Relaxed structures: P4/nmm CaHCl(001) on P63mc ZnO(11-20)

2 cells of CaHCl(001) on 1 of ZnO(11-20), with [1-10] along [0001]; the film is strained by +4.0% and −3.4% in the plane and +0.3% along its normal. The learned potential PET-MAD placed the film on the substrate, for up to three pairs of terminations. DFT then relaxed up to 6 Å on each side of the interface, with the rest of the substrate held and the rest of the film rigid, and the same atoms of each slab alone.

The interface (12 Ca, 12 Cl, 12 H, 28 O and 28 Zn atoms), relaxed in r2SCAN+rVV10:
92
Lattice="5.2019 0 0 0 5.5981 0 0 0 56" pbc="T T F"
O 3.242 0.98 7.458
O 0.642 4.628 7.461
Zn 5.065 0.711 7.704
Zn 2.465 4.895 7.706
Zn 2.601 1.911 9.029
Zn 0 3.692 9.027
O 0.631 1.843 9.08
O 3.232 3.761 9.079
O 3.218 0.95 10.676
Zn 5.193 0.916 10.71
O 0.618 4.651 10.677
Zn 2.592 4.683 10.712
O 0.627 1.866 12.299
Zn 2.603 1.866 12.299
Zn 0.002 3.732 12.299
O 3.228 3.732 12.299
Zn 0.002 0.933 13.915
O 3.228 0.933 13.915
O 0.627 4.665 13.915
Zn 2.603 4.665 13.915
O 0.627 1.866 15.531
Zn 2.603 1.866 15.531
Zn 0.002 3.732 15.531
O 3.228 3.732 15.531
Zn 0.002 0.933 17.147
O 3.228 0.933 17.147
O 0.627 4.665 17.147
Zn 2.603 4.665 17.147
O 0.627 1.866 18.763
Zn 2.603 1.866 18.763
Zn 0.002 3.732 18.763
O 3.228 3.732 18.763
Zn 0.002 0.933 20.379
O 3.228 0.933 20.379
O 0.627 4.665 20.379
Zn 2.603 4.665 20.379
O 0.627 1.866 21.995
Zn 2.603 1.866 21.995
Zn 0.002 3.732 21.995
O 3.228 3.732 21.995
Zn 0.008 0.931 23.616
O 3.236 0.931 23.594
O 0.635 4.666 23.595
Zn 2.609 4.666 23.617
O 0.622 1.845 25.244
Zn 2.594 1.887 25.176
O 3.223 3.75 25.244
Zn 5.195 3.708 25.176
O 3.24 0.958 26.786
O 0.639 4.634 26.787
Zn 0.006 0.885 26.895
Zn 2.607 4.707 26.896
Zn 2.5 2.048 28.2
Zn 5.101 3.543 28.2
O 0.632 1.786 28.505
O 3.233 3.804 28.505
Cl 3.279 1.222 30.263
Cl 0.678 4.365 30.264
Ca 0.659 1.419 31.16
Ca 3.26 4.169 31.162
H 1.956 2.793 32.473
H 4.558 2.792 32.473
H 1.953 5.587 32.518
H 4.554 5.596 32.518
Ca 3.254 1.384 33.809
Ca 0.653 4.201 33.81
Cl 0.652 1.39 34.874
Cl 3.253 4.189 34.874
Cl 3.256 1.39 36.92
Cl 0.655 4.189 36.92
Ca 0.654 1.39 37.99
Ca 3.255 4.189 37.99
H 1.952 2.791 39.311
H 4.555 2.787 39.312
H 1.954 5.586 39.312
H 4.553 5.59 39.311
Ca 3.253 1.391 40.631
Ca 0.652 4.19 40.631
Cl 0.652 1.39 41.7
Cl 3.253 4.189 41.7
Cl 3.256 1.39 43.747
Cl 0.655 4.189 43.747
Ca 0.654 1.392 44.815
Ca 3.255 4.191 44.815
H 1.951 2.795 46.121
H 4.557 2.794 46.121
H 1.956 5.593 46.121
H 4.552 5.594 46.121
Ca 3.256 1.399 47.427
Ca 0.656 4.198 47.427
Cl 0.656 1.401 48.583
Cl 3.257 4.2 48.583

The strained slab of P4/nmm CaHCl(001) alone (12 Ca, 12 Cl and 12 H atoms), relaxed in r2SCAN+rVV10:
36
Lattice="5.2019 0 0 0 5.5981 0 0 0 32" pbc="T T F"
Cl 3.233 1.384 6.727
Cl 0.634 4.183 6.73
Ca 0.633 1.392 7.885
Ca 3.234 4.193 7.886
H 1.931 2.791 9.19
H 4.534 2.788 9.19
H 1.931 5.587 9.189
H 4.535 5.588 9.189
Ca 3.235 1.391 10.494
Ca 0.634 4.187 10.495
Cl 0.634 1.382 11.564
Cl 3.235 4.181 11.564
Cl 3.238 1.382 13.61
Cl 0.637 4.181 13.61
Ca 0.636 1.381 14.68
Ca 3.237 4.18 14.68
H 1.934 2.782 16.001
H 4.537 2.779 16.002
H 1.936 5.578 16.002
H 4.535 5.581 16.001
Ca 3.235 1.382 17.321
Ca 0.634 4.181 17.321
Cl 0.634 1.382 18.39
Cl 3.235 4.181 18.39
Cl 3.238 1.382 20.437
Cl 0.637 4.181 20.437
Ca 0.635 1.383 21.506
Ca 3.236 4.183 21.506
H 1.933 2.786 22.811
H 4.539 2.785 22.811
H 1.938 5.584 22.811
H 4.534 5.585 22.811
Ca 3.238 1.39 24.117
Ca 0.637 4.189 24.117
Cl 0.637 1.392 25.273
Cl 3.238 4.191 25.273
